Relaxed structures from a DFT study of one H2O molecule in hydrogenated amorphous silicon nitride (SiN:H) with 20% H (modelled as Si44N62H26)

They can include metastable forms, forms that only their symmetry keeps from distorting, and reference structures, such as a clean host or a free molecule. Many lattices were held, and may come from another functional. Learned potentials proposed many of the starting structures, and made any amorphous part.

A cell of the film with one added H2O (28 H, 62 N, 1 O and 44 Si atoms), relaxed in r2SCAN+rVV10:
135
Lattice="11.0568 -0.1076 -0.2274 -0.1073 10.9765 0.3192 -0.229 0.3193 11.3428" pbc="T T T"
Si 3.022 9.109 0.355
H 2.931 6.762 0.487
N 1.808 1.24 0.562
N 5.539 1.529 0.77
N 3.566 7.505 0.797
N 4.344 10.077 0.799
N 8.612 0.909 1.037
Si 4.712 3.012 0.984
N 6.072 4.12 1.021
N 8.859 4.022 1.064
H 1.262 4.476 1.217
Si 0.712 10.872 1.217
N 0.751 3.62 1.442
N 1.779 9.536 1.484
Si 6.957 0.978 1.589
Si 1.906 2.384 1.817
H 10.109 8.835 1.849
Si 10.328 3.941 1.945
N 10.961 0.17 2.145
N 3.394 3.218 2.051
Si 7.437 3.737 2.075
N 10.723 8.067 2.103
H 6.581 6.465 2.298
H 5.068 5.256 2.351
N 6.555 10.361 2.35
Si 9.536 1.069 2.52
Si 3.846 7.187 2.522
H 7.3 9.703 2.543
Si 4.898 10.013 2.473
N 7.054 2.155 2.845
N 10.642 5.385 2.784
Si 1.267 8.611 2.813
N 4.278 5.582 2.918
N 9.914 2.702 3.09
N 2.268 7.276 3.116
N 4.449 0.249 3.243
Si 10.131 6.959 3.203
N 4.874 8.428 3.222
N 1.949 1.518 3.321
Si 3.435 4.205 3.501
N 7.834 4.609 3.513
Si 7.225 6.196 3.596
N 8.541 7.319 3.673
Si 0.928 0.223 3.776
N 8.764 0.386 3.942
Si 3.479 1.414 4.06
H 2.236 7.021 4.098
Si 9.101 3.623 4.332
N 1.259 9.531 4.29
H 5.017 11.033 4.326
Si 7.385 1.436 4.428
N 1.964 4.564 4.385
N 4.232 3.004 4.524
Si 0.455 5.365 4.502
Si 5.628 8.256 4.834
N 6.127 6.61 4.928
N 0.22 7.048 4.883
H 1.995 3.951 5.218
N 10.288 4.473 5.261
Si 8.53 7.981 5.275
N 0.305 0.473 5.406
N 8.176 2.629 5.36
N 7.13 9.009 5.391
N 6.154 0.626 5.541
N 9.898 8.987 5.504
Si 9.633 10.694 5.548
N 3.132 0.657 5.576
Si 0.501 8.604 5.622
H 3.599 8.946 5.769
N 4.579 8.842 6.043
Si 4.701 3.722 6.063
H 3.809 4.88 6.127
N 8.412 6.523 6.257
Si 4.577 0.898 6.522
H 0.451 3.361 6.541
N 6.284 4.362 6.451
Si 6.729 6.062 6.494
Si 9.65 5.38 6.605
Si 7.026 10.281 6.554
Si 1.599 10.984 6.704
Si 7.574 3.289 6.818
N 8.623 10.869 6.919
O 1.319 3.453 6.977
N 1.43 9.188 7.094
N 4.452 2.464 7.25
H 1.542 2.564 7.333
N 8.76 4.27 7.554
H 0.734 5.479 7.663
N -0.089 6.085 7.72
Si 4.743 9.191 7.745
N 7.358 1.941 7.832
N 1.641 0.803 7.924
Si 8.8 0.953 7.921
H 10.062 1.734 7.884
H 3.916 5.518 7.852
N 6.219 6.793 8.025
N 6.419 9.714 8.051
N 4.04 10.72 8.06
H 9.337 3.761 8.218
H 0.728 0.808 8.379
N 3.704 8.029 8.526
Si 4.574 6.55 8.649
H 9.232 8.336 8.626
Si 2.012 8.55 8.738
Si 4.112 2.877 8.915
H 3.009 3.841 8.983
N 9.07 7.402 9.008
Si 10.532 6.488 9.072
Si 2.842 11.188 9.199
Si 6.804 2.252 9.421
Si 7.405 7.113 9.375
N 5.603 3.477 9.583
N 0.896 7.545 9.654
Si 6.985 10.2 9.664
N 3.625 1.444 9.839
N 8.55 11.119 9.774
N 6.234 0.61 9.993
N 2.33 9.777 10.033
N 8.202 2.87 10.206
N 10.168 5.167 10.16
N 7.396 5.616 10.278
N 4.67 6.023 10.272
N 6.893 8.576 10.298
H -0.095 4.672 10.61
Si 5.877 4.887 10.642
H 0.82 7.974 10.579
Si 8.649 4.513 10.699
Si 8.952 1.399 10.758
H 10.38 1.734 10.753
Si 4.802 0.755 10.925
H 2.026 1.732 11.003
H 4.443 6.739 10.975
H 3.753 3.631 11.091
H 7.005 8.442 11.305
H 10.61 10.618 11.288

A cell of the film with one added H2O (28 H, 62 N, 1 O and 44 Si atoms), relaxed in r2SCAN+rVV10:
135
Lattice="11.0568 -0.1076 -0.2274 -0.1073 10.9765 0.3192 -0.229 0.3193 11.3428" pbc="T T T"
Si 3.031 9.095 0.363
N 1.836 1.215 0.563
H 2.935 6.737 0.557
N 5.55 1.52 0.772
N 3.58 7.5 0.818
N 4.352 10.071 0.799
H 1.204 4.283 0.908
N 8.622 0.914 1.041
Si 4.721 2.995 1
N 6.073 4.113 1.026
N 8.857 4.035 1.075
Si 0.721 10.861 1.214
N 0.716 3.553 1.448
N 1.781 9.519 1.483
Si 6.968 0.972 1.593
Si 1.897 2.366 1.817
H 10.116 8.841 1.882
Si 10.337 3.935 1.95
N 10.968 0.163 2.144
N 3.395 3.197 2.051
Si 7.443 3.736 2.087
N 10.726 8.061 2.112
H 6.585 6.453 2.309
N 6.571 10.349 2.34
H 5.076 5.25 2.384
Si 9.547 1.069 2.523
Si 3.854 7.185 2.535
Si 4.914 10.003 2.47
H 7.317 9.701 2.557
N 7.054 2.15 2.85
N 10.64 5.38 2.795
Si 1.273 8.6 2.817
N 4.277 5.577 2.937
N 9.915 2.699 3.099
N 2.279 7.272 3.141
N 4.464 0.24 3.235
Si 10.135 6.951 3.211
N 4.888 8.423 3.232
N 1.954 1.511 3.326
Si 3.434 4.193 3.49
N 7.839 4.601 3.53
Si 7.233 6.188 3.607
N 8.545 7.315 3.682
Si 0.932 0.215 3.777
N 8.768 0.381 3.942
Si 3.491 1.402 4.047
H 2.257 7.052 4.132
Si 9.116 3.612 4.347
N 1.263 9.526 4.291
H 5.025 11.023 4.323
Si 7.39 1.431 4.431
N 1.949 4.521 4.388
N 4.236 2.998 4.518
Si 0.45 5.357 4.511
Si 5.634 8.252 4.843
N 6.129 6.606 4.936
N 0.231 7.042 4.899
H 1.886 3.74 5.048
N 10.304 4.462 5.275
Si 8.537 7.975 5.283
N 0.304 0.475 5.401
N 8.179 2.621 5.367
N 7.135 9.002 5.402
N 6.156 0.617 5.542
N 9.903 8.984 5.51
N 3.14 0.648 5.56
Si 0.508 8.609 5.625
Si 9.636 10.693 5.552
H 3.604 8.962 5.764
N 4.578 8.836 6.05
Si 4.712 3.709 6.055
H 3.799 4.852 6.144
N 8.415 6.514 6.264
Si 4.573 0.885 6.516
N 6.286 4.358 6.453
Si 6.733 6.056 6.496
Si 9.655 5.361 6.601
Si 7.027 10.277 6.56
Si 1.596 11.021 6.71
Si 7.577 3.284 6.822
N 8.625 10.862 6.925
N 1.432 9.207 7.093
N 4.467 2.452 7.239
N 8.757 4.271 7.564
H 0.791 5.637 7.64
N -0.109 6.104 7.731
Si 4.734 9.192 7.75
N 7.362 1.937 7.838
N 1.664 0.827 7.916
Si 8.804 0.946 7.927
H 10.061 1.733 7.892
H 3.897 5.511 7.868
N 6.207 6.79 8.027
N 6.413 9.711 8.056
N 4.024 10.715 8.061
H 9.332 3.751 8.221
H 0.768 1.102 8.31
N 3.688 8.023 8.529
Si 4.569 6.552 8.641
H 9.179 8.352 8.579
Si 2.001 8.591 8.725
Si 2.932 0.225 8.883
Si 4.111 2.858 8.897
H 2.998 3.818 8.939
N 9.03 7.429 8.994
Si 10.478 6.519 9.067
Si 6.804 2.251 9.423
Si 7.378 7.12 9.384
N 5.597 3.476 9.574
N 0.842 7.604 9.645
Si 6.976 10.202 9.669
N 3.629 1.445 9.842
N 8.544 11.115 9.781
N 6.23 0.612 9.991
N 2.333 9.78 10.04
N 8.196 2.876 10.214
N 10.139 5.196 10.155
N 7.381 5.623 10.287
N 4.655 6.011 10.275
N 6.859 8.577 10.307
H 1.664 6.201 10.431
H 0.71 8.113 10.526
H -0.102 4.716 10.56
Si 5.876 4.87 10.647
H 10.386 1.729 10.738
Si 8.64 4.521 10.711
H 2.938 5.353 10.713
Si 8.956 1.401 10.761
Si 4.802 0.752 10.928
H 2.053 1.713 11.007
O 1.995 5.448 10.973
H 4.493 6.761 10.971
H 3.779 3.598 11.095
H 6.958 8.444 11.316
H 10.613 10.611 11.288

A cell of the film with one added H2O (28 H, 62 N, 1 O and 44 Si atoms), relaxed in r2SCAN+rVV10:
135
Lattice="11.0568 -0.1076 -0.2274 -0.1073 10.9765 0.3192 -0.229 0.3193 11.3428" pbc="T T T"
Si 3.024 9.11 0.357
N 1.78 1.259 0.498
H 2.896 6.766 0.516
H 0.981 4.092 0.665
N 5.537 1.53 0.776
N 3.549 7.502 0.809
N 4.351 10.077 0.799
Si 4.708 3.012 0.982
N 6.058 4.125 1.034
N 8.595 0.92 1.058
N 8.836 4.051 1.082
Si 0.688 10.868 1.212
N 0.661 3.502 1.433
N 1.794 9.564 1.497
Si 6.947 0.984 1.612
Si 1.886 2.365 1.823
H 10.111 8.836 1.856
N 3.377 3.206 2.036
Si 10.309 3.946 1.956
N 10.959 0.188 2.144
Si 7.427 3.747 2.096
N 10.732 8.072 2.11
H 6.582 6.46 2.316
H 5.067 5.255 2.383
N 6.558 10.358 2.355
Si 9.532 1.085 2.531
Si 3.84 7.185 2.533
H 7.311 9.709 2.547
Si 4.906 10.002 2.475
N 10.64 5.388 2.793
Si 1.273 8.624 2.818
N 7.04 2.162 2.865
N 4.263 5.578 2.931
N 9.907 2.713 3.111
N 2.268 7.287 3.137
N 4.457 0.244 3.233
Si 10.139 6.962 3.211
N 4.878 8.42 3.227
N 1.953 1.517 3.327
Si 3.424 4.192 3.488
N 7.832 4.608 3.539
Si 7.233 6.196 3.614
N 8.549 7.32 3.687
Si 0.922 0.226 3.781
N 8.763 0.391 3.95
Si 3.49 1.402 4.054
H 2.241 7.067 4.128
N 1.258 9.54 4.294
H 5.026 11.033 4.318
Si 7.386 1.439 4.442
Si 9.108 3.624 4.361
N 1.938 4.518 4.381
N 4.232 3.001 4.512
Si 0.443 5.363 4.514
Si 5.631 8.256 4.845
N 6.126 6.61 4.939
N 0.234 7.05 4.899
H 1.877 3.739 5.045
N 10.298 4.476 5.282
Si 8.538 7.98 5.29
N 0.301 0.486 5.405
N 8.175 2.628 5.377
N 7.133 9.006 5.402
N 6.154 0.62 5.543
N 9.903 8.992 5.509
N 3.14 0.649 5.561
Si 0.507 8.616 5.633
Si 9.633 10.7 5.558
H 3.601 8.961 5.776
Si 4.717 3.714 6.052
H 3.797 4.852 6.135
N 4.58 8.844 6.051
N 8.413 6.521 6.273
Si 4.574 0.883 6.516
N 6.287 4.365 6.461
Si 6.731 6.066 6.507
Si 9.655 5.371 6.618
Si 7.028 10.279 6.563
Si 1.592 11.022 6.716
Si 7.58 3.29 6.834
N 8.622 10.864 6.927
N 1.434 9.208 7.098
N 4.474 2.454 7.237
N 8.763 4.271 7.576
H 0.804 5.69 7.629
N -0.113 6.111 7.749
N 7.368 1.939 7.844
H 3.91 5.54 7.838
Si 4.74 9.194 7.755
N 1.677 0.831 7.913
Si 8.818 0.952 7.928
H 10.064 1.737 7.868
N 6.213 6.798 8.037
N 6.417 9.718 8.06
N 4.031 10.72 8.064
H 9.366 3.729 8.193
H 0.859 1.311 8.28
N 3.696 8.037 8.535
Si 4.566 6.56 8.653
H 9.213 8.385 8.681
Si 2.004 8.577 8.744
Si 2.936 0.23 8.88
Si 4.162 2.852 8.9
H 3.089 3.863 8.93
N 9.054 7.439 9.034
Si 10.508 6.522 9.102
H 1.586 3.379 9.243
Si 6.835 2.259 9.432
Si 7.392 7.126 9.392
O 0.73 3.141 9.635
N 5.624 3.476 9.59
N 0.885 7.572 9.656
Si 6.992 10.203 9.668
N 3.648 1.445 9.847
N 8.558 11.118 9.785
N 6.257 0.617 10.002
N 2.337 9.79 10.044
N 8.231 2.878 10.217
H -0.228 4.537 10.2
N 10.155 5.191 10.17
N 7.38 5.632 10.299
N 4.648 6.011 10.27
N 6.87 8.586 10.312
H 0.958 2.591 10.429
H 0.835 7.98 10.593
Si 8.646 4.536 10.713
Si 5.869 4.894 10.654
Si 8.944 1.391 10.783
H 10.368 1.668 10.845
Si 4.832 0.748 10.926
H 4.399 6.718 10.977
H 3.756 3.626 11.082
H 2.382 1.415 11.264
H 6.974 8.453 11.32
H 10.595 10.566 11.302

A cell of the film with one added H2O (28 H, 62 N, 1 O and 44 Si atoms), relaxed in r2SCAN+rVV10:
135
Lattice="11.0568 -0.1076 -0.2274 -0.1073 10.9765 0.3192 -0.229 0.3193 11.3428" pbc="T T T"
Si 3.01 9.068 0.353
N 1.75 1.208 0.516
H 2.91 6.715 0.476
N 5.53 1.47 0.77
N 3.543 7.454 0.798
N 4.343 10.019 0.795
N 8.596 0.847 1.049
Si 4.712 2.955 0.975
N 6.081 4.057 1.024
N 8.875 3.952 1.068
Si 0.684 10.818 1.222
N 0.778 3.605 1.451
H 1.313 4.476 1.458
N 1.782 9.507 1.503
Si 6.94 0.913 1.596
Si 1.906 2.321 1.796
H 10.113 8.758 1.864
N 3.396 3.15 2.046
Si 10.331 3.868 1.969
Si 7.443 3.667 2.083
N 10.733 7.988 2.103
N 10.932 0.073 2.164
H 6.59 6.389 2.306
N 6.555 10.289 2.346
H 5.072 5.195 2.372
Si 9.522 0.991 2.533
Si 3.837 7.123 2.517
H 7.307 9.637 2.527
Si 4.902 9.938 2.464
N 10.646 5.312 2.806
Si 1.271 8.553 2.815
N 7.048 2.089 2.854
N 4.268 5.518 2.921
N 9.917 2.626 3.102
N 2.261 7.205 3.119
N 4.463 0.171 3.238
Si 10.144 6.89 3.218
N 4.872 8.354 3.218
N 1.962 1.421 3.28
Si 3.445 4.129 3.496
N 7.85 4.537 3.52
Si 7.238 6.123 3.604
N 8.552 7.249 3.682
Si 0.923 0.147 3.773
N 8.749 0.316 3.953
Si 3.487 1.33 4.043
H 2.24 6.988 4.111
N 1.265 9.459 4.298
H 5.028 10.957 4.324
Si 7.376 1.368 4.439
Si 9.114 3.546 4.354
N 1.949 4.455 4.384
N 4.235 2.931 4.514
Si 0.45 5.293 4.531
Si 5.626 8.184 4.834
N 6.129 6.537 4.927
N 0.236 6.979 4.906
H 1.897 3.678 5.052
N 10.302 4.395 5.286
Si 8.534 7.911 5.284
N 0.298 0.416 5.393
N 8.173 2.559 5.371
N 7.128 8.932 5.395
N 6.146 0.554 5.543
N 9.902 8.92 5.509
N 3.12 0.6 5.56
Si 0.509 8.549 5.636
Si 9.629 10.629 5.554
H 3.599 8.898 5.763
N 4.576 8.773 6.043
Si 4.707 3.647 6.056
H 3.801 4.796 6.123
N 8.413 6.447 6.263
Si 4.557 0.823 6.522
N 6.283 4.295 6.454
Si 6.728 5.995 6.497
Si 9.652 5.301 6.615
Si 7.015 10.207 6.555
Si 1.577 10.951 6.72
Si 7.571 3.22 6.827
N 8.611 10.786 6.921
N 1.43 9.149 7.11
N 4.447 2.396 7.239
N 8.755 4.204 7.577
H 0.771 5.521 7.672
N -0.105 6.036 7.741
Si 4.731 9.13 7.749
H 10.032 1.65 7.825
N 7.352 1.869 7.836
H 3.917 5.467 7.839
N 1.597 0.735 7.936
Si 8.788 0.867 7.921
H 1.44 1.742 7.908
N 6.216 6.727 8.026
N 6.412 9.643 8.056
N 4.025 10.65 8.064
H 9.358 3.636 8.168
N 3.695 7.965 8.529
H 9.19 8.262 8.534
Si 4.57 6.491 8.648
Si 2.011 8.511 8.748
Si 4.121 2.819 8.908
H 3.056 3.82 8.943
N 9.051 7.357 8.988
H 0.044 2.396 9.143
Si 10.519 6.468 9.083
Si 2.809 11.157 9.2
O 0.686 3.117 9.251
Si 6.806 2.184 9.424
Si 7.392 7.054 9.378
N 5.615 3.415 9.58
H 0.148 3.867 9.585
N 0.886 7.507 9.668
Si 6.97 10.133 9.671
N 3.634 1.399 9.819
N 8.538 11.05 9.781
N 6.234 0.548 10.006
N 2.33 9.727 10.032
N 8.213 2.805 10.203
N 10.178 5.139 10.189
N 7.397 5.552 10.279
N 4.672 5.961 10.27
N 6.874 8.509 10.306
Si 5.877 4.822 10.642
H 0.791 7.97 10.576
Si 8.646 4.449 10.703
Si 8.927 1.319 10.771
H 10.351 1.643 10.796
Si 4.783 0.705 10.917
H 1.413 1.972 10.945
H 4.431 6.672 10.974
H 3.764 3.598 11.083
H -0.121 4.991 11.054
H 6.968 8.373 11.314
H 10.591 10.539 11.299

A cell of the film with one added H2O (28 H, 62 N, 1 O and 44 Si atoms), relaxed in r2SCAN+rVV10:
135
Lattice="11.0568 -0.1076 -0.2274 -0.1073 10.9765 0.3192 -0.229 0.3193 11.3428" pbc="T T T"
Si 3.004 9.127 0.316
N 1.694 1.214 0.517
H 2.924 6.794 0.471
H 10.182 10.215 0.537
N 5.532 1.551 0.771
N 3.571 7.53 0.777
N 4.305 10.108 0.818
Si 4.699 3.031 0.971
N 6.066 4.134 1.03
Si 0.51 10.837 1.01
N 8.573 0.973 1.087
N 8.851 4.041 1.081
H 1.271 4.481 1.298
N 1.634 9.51 1.303
N 0.735 3.623 1.443
Si 6.929 1.007 1.628
Si 1.865 2.344 1.783
H 10.062 8.808 1.777
N 3.36 3.217 2.01
Si 10.319 3.95 1.963
Si 7.43 3.748 2.097
N 10.683 8.078 2.11
N 10.965 0.244 2.154
H 6.582 6.466 2.306
N 6.551 10.37 2.339
H 5.061 5.281 2.379
Si 9.544 1.087 2.546
Si 3.828 7.206 2.501
H 7.31 9.723 2.511
Si 4.899 10.013 2.469
Si 1.231 8.657 2.723
N 10.64 5.395 2.797
N 7.013 2.181 2.883
N 4.244 5.597 2.913
N 9.899 2.727 3.114
N 2.241 7.323 3.058
N 4.47 0.25 3.243
Si 10.132 6.967 3.209
N 4.877 8.426 3.208
N 1.976 1.532 3.31
Si 3.419 4.199 3.465
N 7.838 4.621 3.533
Si 7.234 6.205 3.603
Si 0.932 0.248 3.739
N 8.546 7.326 3.682
N 8.761 0.413 3.965
Si 3.498 1.419 4.041
H 2.192 7.125 4.053
N 1.27 9.554 4.23
H 5.035 11.031 4.326
Si 7.393 1.463 4.448
Si 9.113 3.643 4.359
N 1.94 4.532 4.369
N 4.238 3.021 4.496
Si 0.449 5.377 4.514
Si 5.649 8.268 4.814
N 6.135 6.622 4.928
N 0.243 7.063 4.889
H 1.86 3.727 4.999
N 10.306 4.487 5.285
Si 8.554 7.998 5.275
N 0.332 0.49 5.391
N 8.184 2.652 5.386
N 7.151 9.022 5.386
N 6.176 0.641 5.546
N 9.921 9.012 5.495
N 3.15 0.687 5.565
Si 0.528 8.642 5.58
Si 9.656 10.723 5.55
H 3.624 8.969 5.753
Si 4.71 3.741 6.035
N 4.609 8.871 6.011
H 3.794 4.882 6.11
N 8.431 6.541 6.262
N 6.284 4.384 6.448
Si 4.608 0.909 6.495
Si 6.749 6.081 6.491
Si 9.665 5.387 6.617
Si 7.056 10.292 6.551
Si 1.613 11.008 6.69
Si 7.574 3.317 6.833
N 8.649 10.888 6.931
N 1.469 9.221 7.07
N 4.457 2.482 7.227
N 8.753 4.302 7.578
H 0.828 5.682 7.602
N -0.087 6.1 7.745
Si 4.789 9.178 7.713
N 7.355 1.963 7.846
Si 8.804 0.994 7.916
H 1.49 1.768 7.915
H 10.068 1.765 7.908
H 3.979 5.47 7.863
N 1.65 0.762 7.954
N 6.245 6.803 8.025
N 6.465 9.702 8.045
N 4.118 10.72 8.024
H 9.325 3.784 8.24
N 3.73 7.996 8.444
H 9.221 8.294 8.496
Si 4.605 6.539 8.637
Si 2.063 8.554 8.702
Si 4.135 2.889 8.896
H 2.993 3.822 8.942
N 9.082 7.416 9.002
Si 10.552 6.518 9.096
Si 2.939 11.184 9.161
Si 6.808 2.271 9.436
Si 7.419 7.126 9.38
N 5.61 3.503 9.578
N 0.922 7.586 9.639
H 0.573 11.178 9.582
Si 6.989 10.204 9.664
N 3.655 1.457 9.813
N 8.558 11.137 9.778
N 6.247 0.616 10.007
N 2.492 9.749 9.962
H 10.194 10.657 9.966
N 8.204 2.887 10.223
N 10.174 5.206 10.191
N 7.402 5.636 10.292
N 4.679 6.043 10.27
N 6.899 8.586 10.306
O 0.12 10.802 10.39
H 0.827 8.075 10.534
Si 8.654 4.536 10.719
H -0.085 4.751 10.72
Si 5.882 4.909 10.656
Si 8.921 1.416 10.823
H 10.351 1.74 10.825
Si 4.803 0.767 10.936
H 1.907 1.736 10.966
H 4.441 6.767 10.964
H 3.763 3.653 11.064
H 6.984 8.45 11.315

A cell of the film with one added H2O (28 H, 62 N, 1 O and 44 Si atoms), relaxed in r2SCAN+rVV10:
135
Lattice="10.9457 0.0126 0.1342 0.0137 10.8447 -0.291 0.1327 -0.2902 11.6509" pbc="T T T"
N 7.636 4.158 0.002
Si 2.064 7.418 -0.018
N 9.906 9.203 0.036
Si 4.762 0.76 0.101
N 3.566 6.458 0.208
N 4.485 4.011 0.279
N 9.448 6.44 0.367
N 6.519 6.554 0.42
H 1.944 2.795 0.543
N 0.963 3.12 0.481
Si 6.125 3.342 0.571
Si 7.95 5.653 0.828
H 8.002 0.007 0.994
Si 0.09 1.714 1.042
Si 10.175 7.869 1.125
N 5.053 8.712 1.219
N 1.187 0.357 1.295
N 0.978 7.547 1.312
Si 3.814 5.247 1.417
H 1.741 4.263 1.617
N 4.656 0.593 1.812
Si 5.867 7.328 1.827
H 3.202 2.651 2.001
N 2.402 4.794 2.218
Si 4.439 9.92 2.311
H 9.094 2.154 2.426
N 5.842 3.21 2.354
H 9.435 7.999 2.374
H 7.496 8.78 2.41
N 7.742 5.29 2.518
N 5.032 5.907 2.523
Si 4.421 2.144 2.6
N 10.094 2.069 2.62
N 2.806 9.5 2.629
Si 1.513 10.641 2.582
Si 1.63 8.165 2.812
N 6.957 8.09 2.945
H 8.578 4.997 3.023
N 0.434 9.382 3.107
Si 6.201 4.751 3.157
H 0.186 5.034 3.555
Si 1.671 5.142 3.706
N 1.276 1.181 3.855
N 2.014 6.879 3.926
N 5.219 10.112 3.863
Si 10.497 1.467 4.198
N 3.987 1.825 4.243
H 9.388 7.526 4.264
Si 6.251 8.824 4.333
N 9.335 0.143 4.47
Si 10.384 9.626 4.553
H 4.671 7.135 4.66
Si 2.36 2.12 4.883
N 2.075 3.878 4.904
N 6.239 4.679 4.91
H 2.017 7.201 4.899
Si 5.169 0.811 4.984
N 6.728 1.547 4.999
N 9.689 8.133 5.029
N 5.521 7.469 5.126
N 7.35 9.533 5.424
Si 7.937 0.334 5.518
H 8.864 4.297 5.476
Si 6.767 3.19 5.706
N 10.674 2.026 5.849
H 1.585 4.069 5.785
N 0.291 10.063 5.824
N 8.424 3.474 5.867
Si 6.323 6.182 5.935
H 3.062 9.644 5.947
H 11.015 7.429 6.008
Si 8.413 8.35 6.183
N 2.133 1.315 6.491
N 7.895 6.745 6.548
O 0.809 7.252 6.522
H 0.496 9.309 6.479
N 4.74 0.786 6.62
Si 0.495 0.793 6.716
Si 9.356 2.432 6.825
H 5.309 8.876 6.845
Si 3.239 0.077 6.958
H 9.91 5.233 7.04
H 0.559 6.448 7.006
N 8.438 0.928 7.067
N 6.08 3.183 7.334
N 5.585 5.923 7.452
H 2.662 7.025 7.464
N 8.922 9.063 7.632
Si 8.855 5.913 7.84
N 5.205 8.726 7.844
Si 5.257 1.808 7.938
H 9.871 3.071 8.026
H 1.049 5.26 8.103
Si 6.242 4.628 8.341
N 3.109 6.737 8.341
Si 9.013 -0.136 8.35
N 10.602 0.546 8.41
Si 4.787 7.167 8.398
H 8.542 8.576 8.445
H 7.767 2.408 8.513
N 3.347 -0.137 8.663
N 6.085 0.587 8.815
N 7.908 4.853 8.813
H 10.282 7.547 8.828
Si 5.015 10.127 8.796
N 4.105 2.419 9.122
Si 1.993 5.73 9.148
N 9.707 6.751 9.096
H 1.521 9.566 9.215
N 8.012 2.325 9.493
Si 2.949 1.257 9.605
N 1.366 1.934 9.604
N 8.37 10.561 9.742
N 5.335 4.731 9.772
Si 0.237 0.686 9.854
N 1.075 10.082 9.972
Si 7.16 0.977 10.082
Si 8.584 3.776 10.09
N 2.415 4.322 10.068
N 5.191 7.37 10.055
Si 4.044 3.735 10.219
N 10.35 4.182 10.251
N 1.085 6.565 10.386
Si 0.981 3.374 10.466
Si 10.398 5.944 10.488
N 5.278 9.934 10.507
Si 5.326 5.979 10.969
H 10.848 8.973 11.043
N 3.275 0.754 11.22
Si 4.647 8.529 11.204
N 2.918 8.692 11.303
Si 2.179 10.256 11.293
Si 9.164 10.357 11.296
N 10.225 0.923 11.455
N 6.239 1.514 11.457

A cell of the film with one added H2O (28 H, 62 N, 1 O and 44 Si atoms), relaxed in r2SCAN+rVV10:
135
Lattice="10.9457 0.0126 0.1342 0.0137 10.8447 -0.291 0.1327 -0.2902 11.6509" pbc="T T T"
N 7.646 4.169 0
Si 2.068 7.419 -0.021
N 9.904 9.225 0.038
Si 4.757 0.767 0.106
N 3.565 6.466 0.223
N 4.505 4.038 0.289
N 9.447 6.465 0.322
N 6.521 6.572 0.418
N 0.961 3.119 0.504
H 1.94 2.793 0.567
Si 6.138 3.354 0.576
Si 7.957 5.671 0.813
H 7.992 0.018 0.997
Si 0.079 1.715 1.046
Si 10.167 7.882 1.107
N 5.046 8.722 1.222
N 1.185 0.363 1.289
N 0.971 7.548 1.304
Si 3.821 5.261 1.432
H 1.754 4.277 1.634
N 4.652 0.601 1.817
Si 5.874 7.346 1.828
H 3.215 2.668 1.988
N 2.411 4.808 2.24
Si 4.431 9.926 2.317
H 9.08 2.14 2.426
N 5.853 3.22 2.358
H 9.426 7.991 2.358
H 7.494 8.804 2.422
N 7.754 5.309 2.508
N 5.042 5.924 2.531
N 10.081 2.068 2.621
Si 4.425 2.156 2.602
N 2.797 9.498 2.63
Si 1.507 10.648 2.574
Si 1.608 8.172 2.811
H 8.59 5.004 3.004
N 6.951 8.113 2.95
N 0.425 9.396 3.098
Si 6.216 4.764 3.154
H 0.168 5.012 3.527
Si 1.644 5.138 3.714
N 1.26 1.175 3.861
N 5.205 10.121 3.87
N 1.952 6.885 3.955
Si 10.479 1.469 4.2
N 3.975 1.842 4.242
H 9.405 7.504 4.26
Si 6.246 8.837 4.344
N 9.314 0.15 4.464
Si 10.365 9.62 4.535
H 4.72 7.1 4.618
Si 2.345 2.12 4.882
N 2.036 3.88 4.921
N 6.246 4.688 4.906
H 1.985 7.238 4.914
Si 5.158 0.825 4.985
N 6.717 1.559 4.994
N 9.657 8.155 5.001
N 5.529 7.468 5.13
N 7.327 9.548 5.448
Si 7.922 0.341 5.516
H 8.866 4.299 5.462
Si 6.767 3.197 5.705
H 1.429 4.016 5.738
N 10.669 2.041 5.846
N 0.287 10.041 5.833
N 8.421 3.485 5.866
Si 6.36 6.188 5.93
H 3.095 9.653 5.942
Si 8.419 8.351 6.169
N 2.119 1.302 6.481
N 7.921 6.743 6.539
N 4.731 0.808 6.62
Si 0.482 0.793 6.711
H 10.777 9.519 6.713
Si 9.351 2.443 6.825
H 1.325 8.752 6.859
H 5.272 8.865 6.853
Si 3.238 0.084 6.965
H 9.95 5.223 6.998
N 8.423 0.944 7.063
N 6.091 3.189 7.34
H 3.171 6.064 7.332
N 5.629 5.922 7.449
N 8.95 9.101 7.591
O 1.221 8.288 7.709
Si 8.907 5.901 7.806
Si 5.258 1.816 7.941
H 2.055 7.785 7.873
N 5.174 8.72 7.855
H 9.863 3.08 8.028
H 1.067 5.218 8.078
Si 6.276 4.629 8.35
N 3.192 6.518 8.252
Si 8.977 -0.113 8.358
N 10.579 0.561 8.405
Si 4.829 7.146 8.404
H 8.914 8.505 8.423
H 7.772 2.414 8.514
N 3.353 -0.123 8.665
H 10.54 7.363 8.657
N 6.084 0.592 8.817
N 7.942 4.873 8.814
Si 5.009 10.133 8.802
N 9.787 6.767 9.028
N 4.103 2.428 9.123
Si 1.993 5.655 9.146
H 1.364 9.501 9.198
N 8.004 2.339 9.498
Si 2.942 1.263 9.606
N 1.357 1.936 9.607
N 8.358 10.573 9.747
N 5.357 4.728 9.777
Si 0.223 0.693 9.85
N 1.062 10.103 9.973
Si 7.152 0.991 10.087
Si 8.602 3.786 10.091
N 2.421 4.295 10.117
N 5.158 7.368 10.064
Si 4.06 3.733 10.231
N 10.366 4.187 10.258
N 1.125 6.564 10.356
Si 0.98 3.363 10.491
Si 10.417 5.962 10.45
N 5.275 9.94 10.512
Si 5.32 5.974 10.98
H 10.845 9.007 11.042
N 3.273 0.762 11.221
Si 4.639 8.539 11.21
N 2.911 8.697 11.294
Si 2.167 10.262 11.275
Si 9.156 10.375 11.299
N 10.208 0.946 11.455
N 6.233 1.526 11.462
